Relaxed surfaces of Sr3In2O6 (I4/mmm)

Miller indices refer to the conventional cell with roughly a = 4.1 Å, c = 20.4 Å. A slab's termination, or an adsorbate's site, needn't be the most stable one. Unless it was free, the lattice is the bulk crystal's, which may come from another functional.

A (107) slab (10 In, 30 O and 15 Sr atoms), relaxed in r2SCAN with the first 19 atoms held:
55
Lattice="4.1198 0 0 -2.0599 17.656 0 0 0 27.5923" pbc="T T F"
O 2.06 0.977 11.63
In 2.06 11.256 11.898
Sr 0 13.909 12.083
O 2.06 4.083 12.455
O 2.06 9.343 12.76
Sr 2.06 17.173 13.132
In 2.06 2.169 13.316
O 0 2.401 13.644
O 2.06 12.448 13.585
Sr 0 5.031 13.796
O 0 7.661 13.949
O 0 15.269 14.007
In 2.06 7.892 14.276
Sr 0 10.545 14.46
O 2.06 0.718 14.832
O 2.06 5.978 15.137
Sr 2.06 13.808 15.509
In 0 16.461 15.694
O 2.06 9.084 15.963
O 0 7.937 7.814
In 2.06 8.552 8.273
Sr 0 5.661 8.592
O 2.06 10.521 8.588
O 0 14.618 9.029
Sr 0 11.726 9.07
O 0 0.653 9.219
O 2.06 4.44 9.182
In 2.06 14.652 9.56
Sr 0 17.309 9.631
O 2.06 7.484 10.066
O 2.06 12.788 10.403
Sr 0 2.446 10.597
In 2.06 5.498 10.968
O 0 5.844 11.238
Sr 0 8.37 11.425
O 2.06 15.602 11.352
O 0 11.007 11.479
O 2.06 16.71 16.113
Sr 0 1.691 16.167
O 0 12.116 16.24
O 0 4.217 16.355
In 2.06 4.563 16.624
Sr 0 7.615 16.995
O 0 14.929 17.189
O 2.06 2.577 17.527
Sr 2.06 10.409 17.961
In 0 13.065 18.033
O 2.06 5.622 18.41
O 0 9.408 18.373
Sr 2.06 15.992 18.522
O 2.06 13.099 18.564
Sr 0 4.4 19
O 0 17.196 19.004
In 2.06 1.509 19.319
O 0 2.125 19.778

A (109) slab (24 In, 72 O and 36 Sr atoms), relaxed in r2SCAN with the first 46 atoms held:
132
Lattice="8.2397 0 0 -2.0599 21.1546 0 0 0 27.3057" pbc="T T F"
Sr 2.06 13.934 11.669
Sr 6.18 13.934 11.669
O 2.06 16.53 12.116
O 6.18 16.53 12.116
O 0 9.532 12.214
O 4.12 9.532 12.214
O 2.06 0.174 12.293
O 6.18 0.174 12.293
Sr 2.06 4.919 12.373
Sr 6.18 4.919 12.373
In 0 16.723 12.467
In 4.12 16.723 12.467
In 0 7.534 12.855
In 4.12 7.534 12.855
Sr 2.06 19.338 12.948
Sr 6.18 19.338 12.948
O 0 2.929 13.029
O 4.12 2.929 13.029
O 0 14.725 13.108
O 4.12 14.725 13.108
O 2.06 7.727 13.206
O 6.18 7.727 13.206
Sr 2.06 10.323 13.653
Sr 6.18 10.323 13.653
O 2.06 12.919 14.1
O 6.18 12.919 14.1
O 0 5.922 14.198
O 4.12 5.922 14.198
O 0 17.718 14.277
O 4.12 17.718 14.277
Sr 2.06 1.308 14.357
Sr 6.18 1.308 14.357
In 0 13.112 14.451
In 4.12 13.112 14.451
In 0 3.923 14.839
In 4.12 3.923 14.839
Sr 2.06 15.728 14.933
Sr 6.18 15.728 14.933
O 2.06 20.473 15.013
O 6.18 20.473 15.013
O 0 11.114 15.092
O 4.12 11.114 15.092
O 2.06 4.117 15.19
O 6.18 4.117 15.19
Sr 2.06 6.713 15.637
Sr 6.18 6.713 15.637
Sr 0.003 0.265 7.788
O 0 2.793 8.033
O 4.12 3.184 8.014
O 2.059 13.908 8.027
O 6.18 13.953 8.05
In 6.087 2.747 8.559
In 2.152 2.752 8.56
Sr 2.059 11.553 8.568
Sr 6.183 11.592 8.581
In 0.014 14.485 8.579
In 4.107 14.482 8.582
O 2.014 6.532 8.652
O 6.229 6.553 8.657
O 1.973 0.744 8.95
Sr -0.005 5.417 8.933
Sr 4.126 5.57 8.855
O 6.271 0.743 8.951
O -0.008 10.265 9.022
O 4.131 10.281 9.003
O 0.03 16.384 9.192
O 4.089 16.382 9.193
O 6.18 20.024 9.74
Sr 6.18 17.495 9.819
Sr 2.06 17.568 9.827
Sr 2.025 8.131 10.235
Sr 6.211 8.169 10.219
O -0.004 13.182 10.205
O 4.124 13.18 10.207
O 2.06 20.067 10.275
In -0.002 20.37 10.427
In 4.122 20.369 10.428
O 2.028 3.4 10.482
O 6.217 3.415 10.473
In 0.001 11.123 10.909
In 4.12 11.114 10.903
Sr 0 1.883 11.039
Sr 4.114 1.735 11.096
O 0.013 6.462 11.109
O 4.112 6.486 11.094
O 2.06 11.432 11.211
O 6.18 11.431 11.218
O -0.093 18.481 11.314
O 4.212 18.48 11.311
O 0.093 2.165 15.992
O 4.027 2.166 15.995
O 2.06 9.216 16.088
O 6.179 9.214 16.095
O -0.013 14.184 16.196
O 4.128 14.161 16.212
Sr 4.125 18.912 16.209
Sr 0 18.763 16.267
In -0.001 9.524 16.396
In 4.12 9.533 16.403
O 2.023 17.231 16.833
O 6.212 17.246 16.824
In 0.002 0.277 16.879
In 4.118 0.277 16.878
O 6.18 0.579 17.031
O 0.004 7.464 17.1
O 4.116 7.467 17.098
Sr 2.029 12.477 17.087
Sr 6.215 12.516 17.07
Sr 6.179 3.079 17.479
Sr 2.06 3.151 17.487
O 2.059 0.623 17.566
O -0.03 4.263 18.114
O 4.15 4.264 18.113
O 0.008 10.382 18.284
O 4.109 10.366 18.302
Sr 0.005 15.229 18.372
O 1.969 19.904 18.354
O 6.267 19.902 18.356
Sr 4.114 15.077 18.451
O 2.011 14.093 18.648
In -0.014 6.161 18.727
In 4.133 6.164 18.724
Sr 2.057 9.055 18.724
Sr 6.18 9.093 18.738
O 6.226 14.115 18.653
In 2.153 17.899 18.747
In 6.088 17.894 18.746
O 2.059 6.693 19.256
O 6.18 6.739 19.279
O 4.119 17.463 19.292
O 0 17.853 19.273
Sr -0.003 20.381 19.517

A (310) slab (16 In, 48 O and 24 Sr atoms), relaxed in r2SCAN with the first 40 atoms held:
88
Lattice="12.0933 0 0 5.0758 10.9765 0 0 0 25.8224" pbc="T T F"
In 8.968 1.095 10.957
In 12.411 3.296 10.957
O 2.058 4.408 10.957
Sr 4.043 5.677 10.957
Sr 7.181 7.684 10.957
Sr 10.319 9.69 10.957
O 12.304 10.959 10.957
O 1.033 1.433 11.608
O 6.85 5.153 11.608
O 9.617 6.922 11.608
O 15.435 10.641 11.608
In 2.423 0.003 12.26
O 4.163 1.115 12.26
Sr 6.148 2.384 12.26
Sr 9.286 4.391 12.26
Sr 12.424 6.397 12.26
O 14.409 7.666 12.26
In 16.15 8.778 12.26
O 8.955 1.86 12.911
O 11.723 3.629 12.911
O 5.447 7.348 12.911
O 8.214 9.117 12.911
Sr 11.392 1.098 13.563
Sr 2.436 3.104 13.563
O 4.421 4.373 13.563
In 6.161 5.485 13.563
In 9.604 7.686 13.563
O 11.344 8.799 13.563
Sr 13.329 10.068 13.563
O 1.734 0.336 14.214
O 7.552 4.055 14.214
O 10.319 5.824 14.214
O 16.136 9.543 14.214
O 6.527 1.08 14.865
In 8.267 2.192 14.865
In 11.709 4.393 14.865
O 13.449 5.506 14.865
Sr 3.341 6.775 14.865
Sr 6.479 8.781 14.865
Sr 9.617 10.787 14.865
O 7.606 3.388 7.822
O 6.129 9.321 7.755
In 8.068 9.731 8.349
Sr 9.881 2.947 8.407
In 4.966 7.705 8.383
O 4.461 0.166 8.513
Sr 6.621 1.342 8.621
O 15.136 6.959 8.551
Sr 13.341 5.397 8.783
O 9.566 0.578 8.976
O 12.628 2.601 8.991
O 9.04 8.06 9.056
O 6.018 6.196 9.223
In 6.86 4.332 9.509
Sr 12.067 0.072 9.609
In 10.33 6.668 9.674
O 10.996 4.742 9.846
Sr 14.122 8.971 9.812
Sr 3.178 1.912 9.867
O 12.249 7.413 9.875
O 5.27 3.022 9.981
O 4.675 8.606 10.274
O 7.443 10.275 10.29
O 8.406 3.013 10.424
O 12.272 2.475 15.399
O 6.217 6.189 15.532
O 8.985 7.859 15.548
O 3.314 2.466 15.842
O 13.505 9.052 15.948
O 9.682 0.746 15.976
Sr 5.407 3.576 15.956
Sr 11.632 7.494 16.011
In 15.424 9.797 16.149
Sr 8.611 5.417 16.213
In 1.725 1.156 16.314
O 7.642 10.268 16.6
O 8.05 2.888 16.832
O 11.112 4.91 16.846
O 4.621 8.405 16.766
Sr 7.337 0.091 17.039
Sr 1.964 4.147 17.202
O 4.123 5.322 17.309
O 10.618 9.506 17.272
Sr 10.797 2.542 17.416
In 8.694 8.759 17.44
In 5.592 6.734 17.473
O 0.978 2.101 18
O 7.531 7.144 18.068

A (105) slab (8 In, 24 O and 12 Sr atoms), relaxed in r2SCAN with the first 18 atoms held:
44
Lattice="4.1198 0 0 -2.0599 14.4878 0 0 0 26.943" pbc="T T F"
O 2.06 2.463 11.742
Sr 2.06 5.392 11.773
In 0 2.745 12.027
In 2.06 11.43 12.019
Sr 0 14.331 12.023
Sr 0 8.783 12.272
O 0 11.712 12.304
O 0 0.999 13.19
O 2.06 7.049 13.448
O 0 4.197 13.495
O 2.06 10.248 13.753
O 0 14.022 14.639
Sr 2.06 2.463 14.671
In 2.06 8.501 14.916
Sr 0 11.403 14.92
In 2.06 14.304 14.924
Sr 0 5.854 15.17
O 0 8.783 15.201
O 0 9.159 8.246
O 2.06 5.553 8.648
O 0 13.413 8.591
Sr 2.06 8.263 8.822
In 2.06 14.009 8.945
O 0 1.511 9.102
Sr 2.06 2.769 9.22
In 0 5.713 9.152
Sr 0 11.101 9.447
O 0 4.051 10.338
O 2.06 9.944 10.599
O 0 6.969 10.746
O 2.06 13.225 10.883
O 2.06 12.509 16.06
O 2.06 4.278 16.197
O 0 1.302 16.344
O 2.06 7.196 16.605
Sr 2.06 0.145 17.496
Sr 0 8.477 17.723
In 2.06 5.533 17.792
O 2.06 9.735 17.841
In 2.06 11.725 17.998
Sr 0 2.983 18.121
O 0 5.694 18.295
O 0 12.321 18.352
O 2.06 2.088 18.697

A (215) slab (14 In, 42 O and 21 Sr atoms), relaxed in r2SCAN with the first 33 atoms held:
77
Lattice="9.2122 0 0 -4.6061 11.1818 0 0 0 28.8266" pbc="T T F"
O 1.842 10.853 11.908
O 0.921 6.05 12.058
Sr 0 0.401 12.59
O 7.37 2.678 12.571
In 2.764 2.313 12.737
Sr 5.527 4.554 12.734
In -0.921 6.795 12.732
O 3.685 6.43 12.897
Sr 1.842 8.706 12.879
O 0.921 3.057 13.411
O 2.764 0.431 13.587
O 4.606 9.436 13.56
O -2.764 6.809 13.737
Sr 5.527 1.16 14.269
O 3.685 3.437 14.25
In -0.921 3.072 14.415
Sr 1.842 5.313 14.413
In 4.606 7.554 14.411
O 0 7.189 14.576
Sr -1.842 9.465 14.558
O 6.449 3.816 15.09
O 0.921 10.195 15.239
O 8.291 1.19 15.266
O 2.764 7.568 15.416
Sr 1.842 1.919 15.948
O 0 4.196 15.929
In 4.606 3.831 16.094
Sr -1.842 6.072 16.092
In 0.921 8.313 16.09
Sr 3.685 10.224 16.237
O 5.527 7.948 16.255
O 2.764 4.575 16.769
O -2.764 10.954 16.918
O 2.372 0.919 7.942
In -0.554 11.041 8.152
O 0.286 9.34 8.643
O 5.213 1.117 9.272
In 0.924 0.666 9.417
Sr 3.533 3.196 9.464
O 1.595 4.832 9.579
Sr 2.645 10.039 9.604
Sr 0.212 7.124 9.759
O 8.289 1.443 9.955
O -4.021 10.004 10.218
O 4.561 5.12 10.489
O 2.555 7.943 10.487
O 1.944 1.737 10.867
In 6.452 1.603 10.982
In 2.748 5.922 10.995
O -1.717 6.016 10.967
Sr -0.056 3.857 11.052
Sr 5.426 7.629 11.144
Sr -0.78 10.905 11.369
O 4.639 2.21 11.811
O -0.718 8.787 12.164
O 4.403 1.839 16.663
O -0.954 8.415 17.016
Sr -0.141 10.903 17.457
Sr 7.471 2.996 17.682
In 0.937 4.704 17.831
Sr 3.74 6.769 17.774
In -2.768 9.022 17.844
O 5.402 4.609 17.86
O 1.741 8.888 17.959
O 1.13 2.683 18.34
O -0.876 5.505 18.337
O 7.706 0.622 18.608
O 4.608 9.183 18.871
Sr 3.472 3.501 19.067
Sr 1.04 0.587 19.222
O 2.09 5.793 19.248
Sr 0.152 7.429 19.363
In 2.761 9.96 19.41
O -1.528 9.509 19.555
O 3.399 1.286 20.184
In -0.367 10.766 20.675
O 1.313 9.707 20.884

A (316) slab (18 In, 54 O and 27 Sr atoms), relaxed in r2SCAN with the first 39 atoms held:
99
Lattice="12.0933 0 0 5.614 11.7564 0 0 0 28.5332" pbc="T T F"
Sr 1.734 2.059 11.951
O 4.865 7.783 12.089
In 7.565 3.606 12.319
In 13.113 5.288 12.566
O 3.72 1.111 12.795
Sr 6.85 6.835 12.933
O 11.723 3.786 13.03
O 14.53 9.665 13.03
O 6.85 1.782 13.07
O 9.657 7.66 13.07
Sr 12.093 8.662 13.05
Sr 5.243 10.49 13.168
O 2.76 4.457 13.305
In 5.46 0.28 13.535
In 11.008 1.962 13.782
O 7.228 9.542 14.012
Sr 4.745 3.509 14.149
O 9.617 0.461 14.247
O 12.424 6.339 14.247
O 7.552 4.334 14.287
Sr 9.988 5.336 14.267
O 10.359 10.212 14.287
Sr 15.231 7.164 14.384
O 0.654 1.131 14.522
In 8.968 8.711 14.751
In 14.516 10.393 14.998
O 5.123 6.216 15.228
Sr 2.64 0.183 15.365
O 5.447 1.008 15.503
Sr 7.883 2.011 15.483
O 10.319 3.013 15.463
O 8.254 6.887 15.503
O 13.126 8.891 15.463
Sr 13.126 3.838 15.6
O 16.256 9.562 15.738
In 6.863 5.385 15.968
In 12.411 7.067 16.215
O 3.018 2.89 16.444
Sr 6.148 8.614 16.582
O 14.212 4.992 7.698
In 3.743 6.097 8.072
O 5.649 6.195 8.534
In 1.748 3.424 9.016
O 12.423 1.948 9.339
O 10.182 5.608 9.376
Sr 12.51 6.793 9.448
O 15.128 7.496 9.394
Sr 7.683 5.137 9.484
Sr 5.884 8.493 9.86
O 3.401 2.982 10.114
In 11.818 0.14 10.173
O 16.011 10.375 10.391
O 7.935 2.647 10.458
O 13.027 4.63 10.541
Sr 10.639 3.532 10.612
O 7.73 7.393 10.636
O 11.128 8.299 10.719
Sr 5.425 1.862 10.813
O 6.888 10.776 10.898
In 9.71 6.861 11.033
Sr 3.769 5.352 11.158
In 15.172 8.62 11.265
Sr 9.215 10.03 11.697
O 11.626 11.216 11.691
Sr 8.5 0.236 11.796
O 11.006 1.174 11.791
O 5.741 4.447 11.857
O 9.035 5.012 11.901
O 13.905 7.096 11.889
O 6.071 3.577 16.645
O 10.941 5.661 16.632
O 14.235 6.226 16.676
O 8.97 9.499 16.743
Sr 11.476 10.437 16.737
Sr 10.761 0.643 16.837
O 13.964 11.214 16.842
In 4.804 2.053 17.268
Sr 4.114 5.321 17.375
In 10.267 3.812 17.5
O 6.609 11.653 17.635
Sr 14.551 8.811 17.72
O 8.848 2.374 17.815
O 12.246 3.28 17.897
Sr 9.338 7.141 17.922
O 6.949 6.043 17.992
O 3.965 0.298 18.142
O 12.041 8.026 18.075
O 4.482 7.691 18.419
In 8.158 10.533 18.36
Sr 1.998 2.18 18.673
Sr 12.294 5.536 19.049
O 4.849 3.177 19.139
Sr 7.466 3.88 19.085
O 9.794 5.065 19.157
O 7.553 8.725 19.194
In 6.135 7.249 19.518
O 2.234 4.478 19.999
In 4.14 4.576 20.461
O 5.765 5.681 20.835

A (104) slab (14 In, 42 O and 21 Sr atoms), relaxed in r2SCAN with the first 33 atoms held:
77
Lattice="4.1198 0 0 0 26.2074 0 0 0 28.2647" pbc="T T F"
Sr 0 13.255 11.936
In 2.06 10.371 12.253
O 0 10.682 12.505
O 0 23.786 12.505
O 0 20.573 12.556
Sr 2.06 4.342 12.676
Sr 0 7.768 12.798
O 2.06 17.744 12.918
O 2.06 1.428 12.969
O 2.06 14.532 12.969
In 0 1.74 13.221
Sr 2.06 25.063 13.538
In 0 22.179 13.855
O 2.06 9.387 14.107
O 2.06 22.491 14.107
O 2.06 6.174 14.158
Sr 0 16.151 14.278
Sr 2.06 19.577 14.399
O 0 3.345 14.519
O 0 0.133 14.57
O 0 13.236 14.57
In 2.06 13.548 14.822
Sr 0 10.664 15.139
In 2.06 7.78 15.457
O 0 8.092 15.709
O 0 21.196 15.709
O 0 17.983 15.76
Sr 2.06 1.752 15.88
Sr 0 5.178 16.001
O 2.06 15.154 16.121
O 2.06 11.941 16.172
O 2.06 25.045 16.172
In 0 25.356 16.424
O 0 18.407 8.008
In 2.06 18.817 8.431
O 0 11.939 8.607
O 0 7.696 8.752
O 2.06 14.579 8.828
Sr 0 15.876 8.768
In 2.06 12.59 8.894
Sr 2.06 6.886 9.429
O 2.06 4.153 9.551
Sr 0 9.773 9.737
O 2.06 17.233 9.776
In 0 4.403 10.029
O 2.06 20.062 10.021
O 2.06 23.958 10.258
Sr 2.06 1.538 10.434
O 0 0.292 10.488
In 0 24.52 10.524
O 2.06 12.009 10.91
O 2.06 8.726 11.02
Sr 0 18.698 11.037
O 0 15.788 11.318
O 0 2.901 11.423
Sr 2.06 21.833 11.417
O 0 5.814 11.479
In 2.06 16.116 11.555
Sr 2.06 22.58 16.873
In 0 19.584 17.025
O 2.06 3.67 17.261
O 2.06 6.625 17.266
Sr 0 14.13 17.363
O 2.06 19.803 17.479
O 0 0.811 17.611
Sr 2.06 17.012 17.698
O 0 23.825 17.88
O 2.06 9.3 18.146
Sr 0 8.056 18.232
In 2.06 11.303 18.157
O 0 16.162 18.397
O 0 11.896 18.467
In 2.06 5.129 18.657
Sr 2.06 25.755 18.849
O 0 5.313 19.171
Sr 0 2.491 19.303
O 2.06 1.522 19.92

A (219) slab (16 In, 48 O and 24 Sr atoms), relaxed in r2SCAN with the first 34 atoms held:
88
Lattice="9.2122 0 0 -2.7637 13.1361 0 0 0 27.363" pbc="T T F"
Sr 3.685 10.466 11.538
O 5.527 8.611 11.86
O 4.606 12.903 11.93
Sr 8.291 2.544 12.045
O 4.606 5.535 11.987
In 0.921 8.3 12.113
In 5.527 0.659 12.392
O 1.842 3.424 12.518
Sr 7.37 6.414 12.46
O 0.921 0.348 12.645
O -0.921 9.192 12.574
Sr 0 11.629 12.967
O 1.842 9.774 13.289
O 3.685 0.929 13.36
O 0.921 6.698 13.416
Sr 4.606 3.707 13.474
In 6.449 9.463 13.542
In 1.842 1.822 13.821
O 7.37 4.587 13.947
Sr 3.685 7.577 13.889
O 4.606 10.355 14.003
O 6.449 1.511 14.074
Sr 5.527 12.792 14.396
O -1.842 10.936 14.718
O 0 2.092 14.789
O 6.449 7.861 14.845
Sr 0.921 4.87 14.904
In 2.764 10.626 14.971
In 7.37 2.985 15.25
Sr 0 8.74 15.318
O 3.685 5.749 15.376
O 0.921 11.518 15.433
O 2.764 2.674 15.503
Sr 4.606 0.819 15.825
O 0.301 5.298 7.755
O 6.584 1.824 8.234
In 2.23 4.905 8.194
Sr -0.545 2.712 8.327
O 2.36 10.817 8.375
Sr 2.058 8.413 8.797
O 3.449 6.35 8.882
O 2.842 3.239 9.035
Sr 3.753 12.748 9
In -1.016 5.915 9.301
Sr 5.408 3.497 9.411
O 6.546 7.124 9.542
In 0.856 11.317 9.618
O 5.495 11.168 9.864
O 0.186 1.488 10.098
O 7.707 4.115 10.117
O 0.472 9.374 10.179
Sr -1.978 9.468 10.215
O -0.832 12.08 10.37
In 4.719 7.07 10.575
Sr 2.614 1.525 10.776
O 0.155 6.658 10.768
In 6.435 12.726 10.858
O 2.004 12.342 11.023
O 2.88 7.991 11.102
O 5.145 2.41 11.393
Sr 2.11 5.426 11.425
Sr 6.181 5.858 15.938
O 3.146 8.875 15.97
O 5.411 3.293 16.261
O 3.523 12.079 16.34
In -0.908 11.695 16.505
O 8.136 4.627 16.595
Sr 5.677 9.76 16.587
In 3.572 4.214 16.788
O 6.36 12.34 16.993
Sr 1.056 1.816 17.148
O 7.819 1.91 17.184
O 0.584 7.17 17.246
O -1.107 9.796 17.265
O 2.796 0.116 17.499
In 4.672 13.104 17.745
O 1.745 4.161 17.822
Sr 2.883 7.788 17.952
In 0.094 5.369 18.062
O 5.449 8.045 18.328
Sr 1.775 11.672 18.364
O 4.842 4.935 18.481
Sr 6.233 2.871 18.566
O 5.931 0.468 18.988
Sr -0.377 8.572 19.036
O 1.707 9.46 19.129
In 6.061 6.379 19.169
O -1.222 5.986 19.608
